Relaxed structures: AlGa on amorphous Al2O3

The learned potential PET-MAD made the oxide and the electrode by melting and quenching. DFT then relaxed the atoms toward forces of 0.1 eV/Å.

A periodic stack of oxide and electrode (Al92Ga34O87), relaxed in r2SCAN:
213
Lattice="10.5 0 0 0 10.5 0 0 0 28.3996" pbc="T T T"
O 8.727 2.001 0.172
O 0.61 6.304 0.25
O 4.246 9.852 0.173
Al 1.41 2.691 0.298
O 8.836 5.422 0.426
O 6.265 6.291 0.523
O 8.668 7.947 0.452
Al 8.226 9.735 0.524
O 3.185 2.162 0.639
Al 4.513 0.942 0.68
O 0.032 3.621 0.991
Al 4.927 5.371 1.208
O 0.904 1.052 1.264
O 1.867 8.653 1.286
Al 7.296 7.36 1.404
O 3.302 5.964 1.48
Al 10.256 5.261 1.621
O 6.741 8.97 1.552
Al 8.889 1.924 1.946
O 8.362 0.219 2.019
O 5.604 0.966 2.065
O 7.565 3.044 2.485
O 5.541 4.666 2.658
O 0.891 5.95 2.821
Al 6.71 10.167 2.822
Al 1.946 9.048 2.91
O 7.222 6.651 3.016
Al 0.915 0.902 3.077
Al 7.42 4.764 3.14
Al 2.581 6.116 3.085
Al 6.19 2.178 3.199
O 9.189 5.08 3.163
O 10.081 2.095 3.251
O 2.627 0.112 3.417
O 0.324 9.69 3.432
O 2.652 7.726 3.874
O 7.008 0.894 4.167
O 4.903 2.7 4.213
O 3.047 4.838 4.151
O 5.938 9.037 4.159
Al 10.374 5.809 4.287
Al 4.839 4.513 4.404
Al 6.422 7.328 4.411
O 6.901 4.382 4.799
O 1.3 1.631 4.904
Al 10.433 2.741 4.886
O 5.119 6.264 4.914
Al 10.475 9.093 5.05
O 0.56 4.396 5.148
O 10.444 7.351 5.096
Al 2.501 0.424 5.2
O 8.926 2.363 5.748
Al 2.563 7.927 5.664
Al 5.263 9.714 5.721
O 4.158 0.648 5.83
Al 7.761 0.916 5.773
O 1.641 9.428 5.78
O 9.096 9.935 5.777
Al 2.373 4.588 5.923
O 7.399 7.367 5.877
Al 4.858 2.334 5.952
Al 7.65 3.571 6.146
O 4.122 3.931 6.207
O 4.229 8.381 6.256
O 2.766 6.337 6.398
O 6.539 2.227 6.494
Al 4.545 6.593 6.559
O 6.747 10.073 6.601
Al 8.013 8.845 6.651
O 8.31 4.795 7.209
Al 7.555 6.378 7.497
O 5.771 6.227 7.741
O 8.469 7.856 8.003
Ga 1.312 3.885 8.224
Ga 1.683 1.375 8.686
Al 9.175 4.182 8.819
Al 5.475 6.179 9.589
Ga 7.755 2.167 9.778
Al 8.917 8.11 9.763
Ga 1.028 8.494 9.806
Ga 3.225 4.596 9.94
Al 3.174 10.088 9.912
Ga 10.189 0.193 10.05
Ga 5.364 8.824 10.073
Al 0.552 5.773 10.171
Ga 3.126 7.141 10.304
Ga 7.895 5.805 10.399
Ga 7.516 10.19 10.384
Al 5.679 3.535 10.556
Ga 0.576 2.852 10.728
Al 3.288 2.102 10.881
Ga 8.817 3.826 11.816
Ga 0.958 10.207 12.322
Ga 8.838 6.803 12.678
Ga 4.22 7.466 12.657
Ga 7.792 1.289 12.815
Ga 2.524 4.209 12.783
Al 6.099 9.514 12.842
Al 5.286 1.983 12.92
Al 8.907 9.388 12.935
Al 3.56 10.352 12.86
Ga 5.054 4.697 13.056
Ga 0.736 5.954 13.073
Ga 1.871 8.161 13.521
Ga 6.484 6.816 13.621
Ga 1.866 1.866 13.745
Ga 8.903 3.759 14.343
Al 9.9 1.157 14.56
Al 4.196 1.169 15.293
Al 3.687 9.029 15.488
Ga 6.785 1.837 15.566
Al 6.571 4.526 15.627
Ga 8.859 8.564 15.607
Al 0.59 4.687 15.767
Ga 3.907 4.728 15.83
Ga 8.82 6.02 15.9
Al 2.316 6.784 15.894
Al 0.87 9.174 15.938
Al 6.429 9.553 15.905
Al 5.356 6.997 16.104
Al 2.335 2.734 16.37
Ga 8.824 0.551 16.82
Al 2.62 0.21 17.361
Al 10.374 2.572 17.67
Ga 6.458 2.945 18.058
Ga 10.035 5.185 18.329
Al 7.272 5.814 18.267
Al 2.095 8.127 18.364
Ga 4.067 4.009 18.552
Al 7.564 8.998 18.583
Al 4.819 9.273 18.69
Al 4.642 6.583 18.837
Al 0.033 10.107 18.889
Al 1.983 5.588 19.087
Ga 2.24 2.322 19.169
Al 9.809 7.574 19.246
Ga 8.047 0.984 19.36
Al 4.895 1.353 19.555
Al 8.403 3.662 19.618
Ga 2.595 10.214 20.015
Al 10.497 1.96 20.354
O 2.018 5.738 20.902
O 9.76 7.227 21.094
O 5.397 1.394 21.3
O 7.999 3.988 21.406
O 4.959 4.111 21.518
Al 3.579 5.286 21.695
O 6.88 6.593 21.737
Al 6.563 4.897 21.836
Al 0.653 6.379 21.83
Al 6.372 0.055 22.07
Al 8.344 7.596 22.104
O 7.272 9.013 22.078
Al 9.524 3.486 22.283
Al 5.716 7.832 22.544
Al 5.515 2.626 22.643
O 4.188 6.789 22.567
O 0.04 4.922 22.718
O 5.006 9.523 22.829
O 6.959 1.366 23.16
O 2.748 4.821 23.244
O 1.311 7.346 23.153
O 6.242 4.272 23.546
O 8.975 7.245 23.745
O 4.451 1.971 23.907
O 9.193 2.995 23.92
Al 2.852 6.577 23.932
Al 1.189 4.562 24.041
O 6.321 7.264 24.136
Al 4.12 9.959 24.233
Al 8.053 1.833 24.453
O 2.564 0.334 24.552
Al 2.827 2.108 24.636
O 1.28 2.897 24.62
Al 5.796 5.619 24.596
Al 0.061 7.223 24.651
O 3.244 8.427 24.971
O 1.315 5.976 25.114
O 4.161 5.976 25.185
Al 7.824 7.279 25.204
O 0.242 8.992 25.156
O 9.372 0.961 25.38
Al 1.853 9.517 25.484
O 7.793 9.058 25.647
O 5.147 10.471 25.575
Al 5.192 1.742 25.761
O 6.918 2.054 25.785
Al 10.416 2.445 25.756
O 6.939 5.769 25.966
Al 9.35 9.803 25.993
O 3.667 2.626 26.081
O 9.402 7.018 26.186
Al 4.165 7.379 26.214
O 9.789 3.821 26.535
Al 6.305 9.536 26.567
O 5.599 8.017 26.806
O 0.889 1.759 27.188
O 1.886 9.752 27.205
Al 6.513 5.18 27.546
O 3.028 7.249 27.532
Al 7.154 1.919 27.631
O 7.124 0.058 27.74
O 5.313 1.904 27.739
Al 3.814 3.224 27.725
O 9.695 9.939 27.738
O 7.29 3.698 27.81
Al 9.599 6.774 27.897
O 2.268 4.165 27.954
O 4.825 4.638 27.98
Al 0.693 0.242 28.107
Al 9.083 3.741 28.09
Al 2.255 5.871 28.347
Al 2.907 8.849 28.369

A periodic stack of oxide and electrode (Al92Ga34O87), relaxed in r2SCAN:
213
Lattice="10.5 0 0 0 10.5 0 0 0 27.9903" pbc="T T T"
O 10.225 1.239 0.09
O 7.416 2.712 0.291
O 2.692 2.063 0.413
O 7.09 7.78 0.53
Al 2.471 8.223 0.745
O 2.489 10.116 0.658
Al 8.567 1.49 0.926
O 4.379 8.299 0.962
Al 0.605 10.229 1.01
O 5.414 3.897 1.139
Al 7.249 4.382 1.178
O 0.575 3.406 1.319
Al 1.699 4.869 1.324
O 2.581 6.565 1.483
O 0.885 8.541 1.704
Al 2.724 1.05 1.818
O 0.146 5.655 1.919
O 6.995 5.784 2.337
Al 7.476 7.455 2.257
O 1.151 0.703 2.536
O 8.985 0.895 2.479
O 8.279 3.752 2.463
Al 4.473 3.551 2.593
Al 9.993 4.11 2.576
O 2.953 4.45 2.699
Al 0.267 7.222 2.672
Al 4.77 8.465 2.673
O 4.005 1.8 2.877
O 9.054 7.631 3.039
O 6.476 8.703 3.047
Al 2.987 6.163 3.144
Al 10.288 1.293 3.556
O 4.451 6.976 3.592
O 3.939 9.693 3.616
O 10.461 3.036 3.924
Al 7.419 4.695 3.93
O 1.522 6.757 3.892
O 5.501 3.971 3.975
Al 4.54 0.793 4.232
O 9.251 5.35 4.325
O 6.302 0.665 4.619
Al 6.675 9.423 4.712
Al 8.721 7.05 4.794
O 7.057 6.333 4.881
O 10.086 0.45 5.12
O 7.93 3.43 5.187
Al 5.385 6.789 5.187
O 8.152 8.807 5.313
Al 9.855 3.989 5.352
Al 3.635 9.155 5.532
Al 4.601 3.97 5.6
O 10.236 7.631 5.619
O 5.346 8.545 5.574
Al 6.984 2.048 5.729
Al 1.298 6.762 5.682
O 3.728 0.415 5.763
Al 9.76 9.324 5.82
O 3.047 3.177 5.861
O 0.882 5.043 6.033
O 4.515 5.61 6.022
O 2.485 8.016 6.019
O 5.383 2.521 6.3
O 10.372 2.866 6.63
Al 9.829 1.217 6.872
Al 1.582 3.537 6.928
O 7.994 1.29 6.955
Al 3.697 1.782 6.966
O 10.097 9.991 7.38
O 1.975 1.709 7.524
Al 7.466 1.283 8.758
Ga 3.083 4.378 8.969
Al 1.827 1.062 9.178
Al 10.125 9.572 9.154
Ga 4.682 0.342 9.273
Ga 5.593 5.663 9.357
Ga 5.141 8.26 9.364
Al 5.321 2.893 9.481
Ga 10.431 4.636 9.473
Ga 2.454 9.075 9.476
Ga 8.235 6.811 9.622
Ga 0.507 7.147 9.622
Ga 7.876 3.945 9.728
Ga 7.514 9.354 9.706
Ga 9.782 1.585 9.955
Al 3.088 6.64 10.293
Ga 1.578 3.058 10.752
Al 4.157 4.084 11.681
Ga 9.659 0.098 12.029
Ga 5.228 6.551 12.145
Ga 4.269 10.34 12.067
Ga 6.99 9.982 12.231
Al 5.831 2.064 12.294
Ga 0.997 6.413 12.336
Ga 7.809 6.185 12.352
Ga 8.322 3.57 12.493
Ga 9.591 8.037 12.507
Al 1.621 10.025 12.613
Al 0.366 3.817 12.937
Al 2.792 2.093 12.978
Al 3.12 7.797 13.052
Ga 8.247 1.236 13.849
Al 5.998 4.341 13.794
Ga 2.752 4.984 13.809
Ga 5.679 8.511 14.01
Al 0.601 1.429 14.63
Al 8.212 7.958 14.851
Ga 8.572 5.233 15.022
Ga 1.416 8.584 15.127
Al 6.211 1.271 15.54
Ga 3.57 1.694 15.526
Al 3.859 9.507 15.635
Ga 0.402 4.001 15.808
Ga 9.748 9.807 15.93
Al 4.2 4.23 15.979
Al 6.069 6.357 15.956
Al 3.207 6.745 15.975
Al 8.982 1.947 16.345
Al 0.02 6.63 16.316
Ga 6.9 3.797 16.449
Al 6.402 9.106 16.589
Al 1.701 0.358 16.935
Al 4.249 0.181 18.17
Ga 3.072 2.823 18.226
Al 1.971 5.212 18.24
Ga 7.124 0.559 18.334
Ga 0.331 2.588 18.378
Al 8.326 6.017 18.385
Ga 6.063 7.238 18.54
Al 10.051 10.458 18.55
Ga 3.4 7.347 18.743
Al 8.164 3.307 18.87
Al 5.564 2.61 19.016
Al 0.156 7.333 18.952
Al 8.119 8.709 19.18
Al 2.024 9.44 19.269
Al 4.798 5.133 19.377
Al 10.249 4.731 19.785
Al 3.641 0.807 20.703
O 5.093 2.2 20.901
O 8.06 8.831 21.02
O 2.301 10.098 20.984
O 7.845 1.13 21.194
O 4.951 4.838 21.266
Al 9.123 2.536 21.386
O 10.459 3.929 21.429
O 2.664 2.203 21.546
O 10.315 1.202 21.684
Al 8.963 10.292 21.665
O 4.959 10.365 21.719
Al 6.218 1.15 21.8
Al 4.04 3.378 21.844
Al 7.695 7.446 22.024
Al 1.026 0.012 22.078
O 5.853 7.504 22.106
Al 1.425 3.346 22.181
O 10.37 9.212 22.347
O 2.655 4.604 22.446
O 7.57 5.626 22.402
Al 5.783 5.777 22.445
Al 4.952 8.91 22.681
O 8.671 2.926 23.182
O 6.412 1.738 23.404
O 8.489 10.418 23.411
O 4.366 3.234 23.649
Al 8.505 4.639 23.586
O 8.288 7.797 23.646
O 1.5 0.288 23.79
O 3.539 8.849 23.77
O 1.057 3.031 23.914
Al 3.539 4.761 23.956
Al 9.562 9.039 23.965
O 5.074 5.694 24.102
O 5.917 9.276 24.139
Al 8.07 1.451 24.217
O 9.924 5.23 24.476
Al 2.073 9.326 24.602
Al 0.793 1.546 24.815
Al 5.425 2.275 24.787
Al 7.228 8.448 24.934
O 0.569 8.458 24.879
Al 0.833 4.381 25.024
O 7.596 4.716 25.141
O 2.401 5.249 25.204
Al 4.52 9.756 25.192
O 9.651 1.156 25.324
O 4.328 1.02 25.362
O 6.946 1.434 25.7
Al 5.957 5.376 25.7
O 8.613 9.206 25.71
O 6.818 7.075 26.031
O 2.933 9.717 26.092
O 5.38 3.661 26.156
Al 9.085 4.913 26.226
O 1.732 1.763 26.254
O 10.479 3.814 26.503
Al 0.378 7.927 26.565
O 5.63 9.308 26.617
Al 9.348 0.057 26.746
O 9.647 6.68 26.741
Al 2.903 5.872 26.857
O 4.645 6.317 26.87
Al 6.426 0.368 27.015
Al 3.2 0.911 26.967
O 1.972 7.391 27.146
Al 8.037 6.944 27.334
O 0.018 9.39 27.456
Al 5.462 7.806 27.588
Al 1.073 2.749 27.708
Al 5.692 2.85 27.727
O 2.231 4.53 27.698
O 7.895 5.211 27.687
O 5.059 1.207 27.786
O 7.929 0.153 27.878

A periodic stack of oxide and electrode (Al92Ga34O87), relaxed in r2SCAN:
213
Lattice="10.5 0 0 0 10.5 0 0 0 28.3971" pbc="T T T"
O 8.696 8.101 0.046
O 0.404 10.051 0.25
O 8.513 1.464 0.442
O 6.098 7.174 0.396
O 6.282 10.313 0.419
Al 6.983 8.66 0.616
Al 6.926 5.693 0.783
Al 9.79 6.962 0.892
Al 10.005 0.769 1.02
Al 3.942 5.824 1.406
Al 2.588 1.25 1.511
Al 2.308 8.511 1.542
O 5.531 4.901 1.642
Al 7.403 0.619 1.834
O 8.436 6.122 1.763
O 0.826 7.396 1.821
O 0.855 1.555 1.949
O 3.396 2.528 2.249
O 3.65 7.467 2.265
O 7.304 9.239 2.264
O 2.708 10.112 2.289
O 6.484 1.998 2.369
O 2.643 5.087 2.423
O 9.159 0.458 2.577
Al 5.963 3.556 2.866
Al 1.383 6.158 3.063
O 10.398 5.249 3.448
Al 10.497 1.051 3.5
Al 3 3.617 3.488
Al 8.617 5.666 3.467
O 7.423 4.306 3.745
Al 7.265 8.719 3.922
Al 2.728 0.006 4.045
O 4.654 4.029 4.043
Al 3.986 7.61 4.099
O 8.449 7.317 4.178
O 2.068 7.171 4.348
O 5.829 7.696 4.292
O 0.967 10.3 4.393
O 10.224 2.409 4.531
O 3.103 1.576 4.699
O 1.907 4.242 4.802
O 3.781 9.309 4.767
O 7.405 10.182 4.84
Al 0.095 4.126 4.888
O 9.048 5.143 5.538
O 5.92 2.223 5.619
Al 7.518 3.963 5.554
Al 4.675 4.75 5.641
O 4.157 6.44 5.571
Al 7.162 0.988 5.943
Al 8.937 6.981 5.857
Al 4.24 1.955 5.965
Al 5.89 7.053 6.005
Al 0.554 9.604 6.031
O 6.311 5.18 6.11
Al 1.664 7.243 6.073
O 10.445 7.88 6.051
O 8.264 2.459 6.214
Al 9.968 2.032 6.368
O 3.722 3.583 6.593
Al 3.838 9.428 6.588
O 10.224 0.393 6.736
O 0.429 3.458 6.661
Al 2.035 4.132 6.685
O 7.515 7.608 6.661
O 2.129 8.886 6.654
O 5.229 8.451 7.02
O 4.084 0.609 7.137
O 1.675 5.833 7.094
O 7.122 0.117 7.486
Al 6.819 8.896 7.809
Al 4.231 0.918 8.987
Al 1.374 5.828 8.979
Ga 7.749 0.891 9.246
Ga 6.538 5.54 9.417
Ga 9.322 5.67 9.538
Ga 3.999 5.93 9.487
Ga 10.348 2.05 9.673
Ga 5.473 2.995 9.771
Ga 2.375 3.378 9.779
Al 8.134 3.361 9.822
Ga 9.822 9.741 9.808
Ga 7.941 7.924 9.918
Ga 1.517 8.254 9.924
Ga 3.959 8.891 9.855
Ga 1.964 0.553 10.087
Al 6.186 9.948 10.734
Al 5.566 7.213 11.345
Al 1.999 6.069 11.883
Al 4.461 4.429 11.955
Ga 9.194 1.679 12.119
Ga 9.249 5.995 12.071
Al 6.768 2.906 12.297
Ga 1.188 3.324 12.443
Al 2.278 8.739 12.54
Ga 2.771 0.959 12.567
Ga 7.637 8.209 12.785
Ga 10.297 8.086 13.248
Ga 0.35 0.196 13.317
Al 4.817 9.546 13.278
Al 6.731 5.537 13.373
Al 7.36 0.289 13.458
Ga 8.981 3.86 13.561
Ga 4.113 6.84 13.575
Al 4.859 1.827 13.76
Al 0.581 5.506 14.163
Al 3.115 4.184 14.266
Ga 9.687 9.903 15.608
Al 1.659 0.656 15.841
Ga 7.312 7.01 15.753
Al 5.122 5.462 15.899
Al 4.484 0.191 15.975
Al 7.117 2.035 16.05
Ga 9.731 2.281 15.97
Al 10.234 7.258 16.035
Ga 2.251 8.691 16.031
Ga 8.898 4.876 16.116
Al 4.844 8.074 16.122
Al 7.102 9.708 16.229
Ga 4.601 2.889 16.295
Ga 1.78 3.141 16.309
Ga 2.298 6.054 16.282
Al 9.268 9.201 18.18
Ga 8.533 6.656 18.424
Al 6.109 3.188 18.509
Al 1.722 4.528 18.622
Ga 1.565 9.722 18.595
Al 7.356 0.773 18.716
Al 1.973 1.867 18.687
Al 8.751 3.271 18.695
Al 1.123 7.161 18.695
Ga 4.095 8.905 18.814
Ga 4.525 1.023 18.895
Al 6.738 8.531 18.938
Al 10.067 0.995 19.316
Ga 3.752 6.28 19.358
Al 6.383 5.608 19.632
Al 3.864 3.562 19.839
Al 10.078 5.289 19.849
Al 8.557 9.442 21.038
O 9.734 0.499 21.131
Al 8.282 1.727 21.395
O 10.267 8.661 21.387
O 6.804 5.626 21.46
O 9.588 5.651 21.569
O 3.228 6.347 21.673
O 3.916 3.594 21.751
O 2.502 9.557 21.755
O 7.435 0.154 21.933
O 4.759 0.928 21.895
O 7.011 2.99 21.856
O 1.475 1.385 21.978
O 5.205 8.45 21.995
Al 0.686 10.082 21.983
O 9.413 2.981 22.147
Al 8.185 4.442 22.075
Al 3.38 8.044 22.113
Al 5.349 2.612 22.248
Al 3.05 0.669 22.288
Al 6.49 7.186 22.255
Al 9.678 7.298 22.271
O 8.039 8.023 22.263
Al 5.85 10.096 22.436
Al 2.964 4.891 22.618
Al 0.546 2.685 22.748
O 1.24 4.362 23.011
O 0.171 7.01 23.739
O 8.516 5.081 23.775
O 3.023 7.782 23.835
O 0.67 9.793 23.751
O 3.056 0.852 24.044
O 5.357 2.483 23.997
Al 10.402 5.278 23.977
O 6.075 6.801 23.955
O 3.844 5.054 24.215
O 5.571 10.111 24.16
O 0.482 2.119 24.415
Al 4.312 6.778 24.559
Al 1.468 0.504 24.845
Al 1.279 8.186 24.777
Al 4.598 1.076 24.916
Al 7.253 5.761 24.903
Al 4.853 3.787 25.102
O 6.138 4.732 25.666
O 0.149 4.772 25.651
Al 5.731 9.209 25.713
O 2.082 9.527 25.768
O 3.895 2.564 25.935
Al 0.341 2.894 26.043
O 4.649 7.746 26.042
O 8.414 6.346 26.127
O 2.045 6.777 26.062
O 7.311 8.898 26.249
O 10.409 8.479 26.252
O 4.897 0.106 26.414
O 1.272 1.318 26.528
Al 8.748 8.057 26.637
O 9.235 3.119 26.779
Al 9.201 4.958 27
Al 2.688 2.238 27.118
Al 1.508 5.44 27.139
O 1.681 3.671 27.22
Al 3.304 7.436 27.152
Al 1.123 9.421 27.233
O 6.204 2.313 27.524
Al 7.812 2.752 27.839
Al 5.273 0.939 27.919
O 10.447 5.822 28.046
O 7.827 4.549 28.176
O 3.172 5.963 28.182
O 2.506 8.606 28.197
O 3.463 1.262 28.36

A periodic stack of oxide and electrode (Al92Ga34O87), relaxed in r2SCAN:
213
Lattice="10.5 0 0 0 10.5 0 0 0 27.9639" pbc="T T T"
O 7.858 3.23 0.234
O 8.915 5.722 0.328
O 8.195 0.559 0.629
Al 4.833 5.279 0.575
O 5.192 3.47 0.846
O 5.876 6.636 0.84
Al 7.666 6.989 0.771
O 3.117 5.605 1.043
O 3.805 8.588 1.088
O 4.575 0.771 1.167
Al 2.197 7.577 1.272
Al 2.916 10.234 1.396
Al 0.776 2.199 1.479
O 0.648 6.39 1.469
O 7.043 8.698 1.593
Al 6.82 3.328 1.679
O 1.714 3.667 1.734
Al 5.332 8.159 1.974
O 1.532 9.167 1.991
O 2.154 1.229 2.079
Al 8.528 0.876 2.393
O 6.915 1.733 2.543
O 8.325 6.79 2.466
O 9.909 2.029 2.561
Al 2.097 5.272 2.601
O 9.318 9.796 2.594
O 6.752 4.639 2.749
Al 5.369 0.889 2.757
Al 10.016 6.307 2.845
O 2.593 6.987 2.982
Al 8.206 8.512 2.978
Al 2.795 2.641 3.119
O 5.254 9.687 3.128
Al 0.43 9.257 3.374
O 3.345 4.32 3.509
O 5.261 7.166 3.515
O 4.291 1.857 3.734
O 0.587 5.251 3.783
Al 6.506 5.895 3.922
O 9.959 7.79 3.883
Al 10.431 1.699 4.267
O 1.499 2.488 4.312
O 8.662 1.085 4.542
Al 3.368 7.433 4.492
O 0.386 0.001 4.574
O 7.491 8.594 4.62
Al 5.83 9.294 4.777
O 1.897 8.528 5.029
Al 3.93 4.649 5.157
O 7.887 6.01 5.161
O 5.966 0.476 5.336
O 5.567 5.184 5.27
Al 8.91 7.449 5.444
Al 1.066 5.407 5.504
O 2.803 5.995 5.492
O 4.325 8.669 5.529
Al 4.645 1.812 5.554
Al 7.417 1.687 5.725
Al 9.573 0.131 5.955
O 6.096 2.809 5.961
O 3.523 3.216 6.038
O 8.482 3.349 5.993
O 3.114 0.86 6.066
Al 1.925 2.385 6.059
Al 2.918 9.646 6.068
Al 7.01 4.448 6.173
O 0.016 6.631 6.194
O 0.144 1.641 6.307
O 9.621 8.907 6.335
Al 0.753 8.206 6.443
O 0.931 3.956 6.464
O 8.217 0.703 7.013
Al 9.9 3.177 7.033
O 1.83 9.218 7.418
Ga 6.735 4.869 8.658
Al 8.042 0.957 8.763
Al 1.706 9.592 9.204
Ga 9.655 2.834 9.473
Ga 6.046 2.451 9.601
Ga 3.994 4.057 9.605
Ga 2.28 6.27 9.643
Ga 3.503 1.092 9.759
Ga 10.357 7.816 9.768
Ga 5.823 10.268 9.788
Al 1.675 2.989 9.88
Al 5.025 6.473 9.948
Al 10.266 5.269 10.062
Al 7.817 6.674 10.147
Ga 8.14 9.217 10.055
Ga 3.828 8.714 10.199
Al 10.309 0.423 10.422
Al 7.853 3.92 11.052
Ga 6.311 1.806 12.128
Ga 4.258 5.321 12.408
Ga 1.761 6.827 12.4
Ga 1.69 2.322 12.454
Ga 9.117 9.444 12.6
Ga 3.737 0.056 12.669
Ga 9.528 6.831 12.768
Ga 4.898 7.937 12.791
Ga 9.016 1.79 12.929
Ga 10.058 4.216 12.892
Ga 6.92 6.231 12.871
Al 0.978 10.37 13.028
Ga 6.574 9.915 13.079
Al 4.197 2.682 13.473
Al 6.85 3.74 13.803
Al 2.119 4.573 13.879
Al 2.64 8.518 14.283
Al 0.453 1.678 15.246
Al 0.671 6.639 15.285
Al 8.424 10.441 15.268
Ga 8.504 5.525 15.47
Ga 4.841 7.641 15.646
Ga 5.067 0.225 15.659
Al 0.568 9.527 15.839
Al 8.374 2.636 15.885
Ga 5.416 2.809 16.003
Ga 2.704 2.91 16.029
Ga 5.906 5.415 16.13
Al 3.085 5.656 16.19
Al 8.976 7.991 16.193
Al 0.177 4.16 16.33
Ga 6.692 9 16.761
Ga 3.063 9.345 16.82
Ga 1.769 1.128 17.832
Al 1.237 6.226 18.195
Al 10.49 8.613 18.436
Al 5.651 1.99 18.491
Al 8.778 3.315 18.506
Al 3.532 3.592 18.77
Al 6.319 4.623 18.846
Al 4.021 6.336 18.839
Ga 0.941 3.557 18.884
Al 8.982 6.329 18.862
Ga 6.44 7.259 19.051
Al 5.823 9.743 19.13
Al 10.225 0.673 19.3
Ga 2.527 8.414 19.262
Al 3.498 0.368 19.49
Al 7.672 1.162 19.848
Al 8.343 8.956 20.003
O 9.437 6.005 20.602
Al 9.006 4.329 20.947
O 0.155 0.618 21.14
O 3.02 0.634 21.248
Al 1.514 10.012 21.526
O 7.905 1.806 21.631
O 8.76 8.49 21.729
Al 10.121 7.146 21.792
O 10.243 3.358 21.955
O 1.023 8.335 21.96
Al 9.635 1.686 22.07
Al 3.656 1.92 22.237
O 5.109 3.003 22.174
O 7.723 4.44 22.234
O 1.098 5.936 22.196
O 6.348 7.322 22.423
Al 6.839 2.938 22.543
O 2.69 3.366 22.62
Al 1.148 4.238 22.637
Al 2.195 7.207 22.871
O 3.656 8.39 23.02
Al 7.514 8.549 23.035
O 3.56 5.948 23.065
Al 4.251 4.322 23.16
Al 7.436 5.99 23.232
O 9.278 6.344 23.21
O 1.714 10.458 23.352
Al 4.9 7.079 23.471
O 7.088 10.073 23.63
O 4.18 0.976 23.72
O 9.557 1.072 23.754
O 5.865 5.21 23.763
Al 3.353 9.905 23.83
O 6.797 2.203 24.212
O 0.684 4.523 24.326
Al 0.579 0.603 24.523
Al 7.897 0.792 24.488
Al 10.462 6.17 24.502
O 7.58 7.498 24.511
O 1.303 7.405 24.564
Al 5.114 2 24.849
O 4.437 3.607 24.825
O 5.07 7.014 25.291
O 1.157 2.036 25.418
O 3.308 9.301 25.488
Al 5.239 5.175 25.563
Al 0.377 3.623 25.783
O 0.762 10.084 25.937
O 9.717 5.932 26.042
Al 6.678 7.534 26.021
Al 1.678 8.529 25.953
O 8.148 0.556 26.211
O 9.202 3.243 26.183
O 4.924 1.242 26.446
O 6.832 5.442 26.399
O 5.915 9.242 26.807
Al 4.327 9.987 26.784
Al 1.552 1.116 26.927
Al 8.35 4.672 26.958
O 4.126 4.928 26.951
O 1.029 4.619 27.14
O 7.969 8.031 27.268
Al 8.785 1.842 27.402
O 1.43 7.555 27.423
O 2.767 2.545 27.535
Al 7.523 9.779 27.523
Al 0.114 6.172 27.626
O 2.74 10.461 27.596
Al 2.583 4.302 27.822
O 0.136 1.672 27.897
Al 4.413 2.086 27.954
